Relaxed structures from a DFT study of Al (Fm-3m)

They can include metastable forms and reference structures, such as a clean host or a free molecule. Learned potentials proposed many of the starting structures, and made any amorphous part.

A crystal (Al), relaxed in rev-vdW-DF2:
1
Lattice="0 2.0215 2.0215 2.0215 0 2.0215 2.0215 2.0215 0" pbc="T T T"
Al 0 0 0

A crystal (Al), relaxed in r2SCAN+rVV10:
1
Lattice="0 1.9942 1.9942 1.9942 0 1.9942 1.9942 1.9942 0" pbc="T T T"
Al 0 0 0

A crystal (Al), relaxed in optB88-vdW:
1
Lattice="0 2.0279 2.0279 2.0279 0 2.0279 2.0279 2.0279 0" pbc="T T T"
Al 0 0 0

A crystal (Al), relaxed in RPBE:
1
Lattice="0 2.0324 2.0324 2.0324 0 2.0324 2.0324 2.0324 0" pbc="T T T"
Al 0 0 0
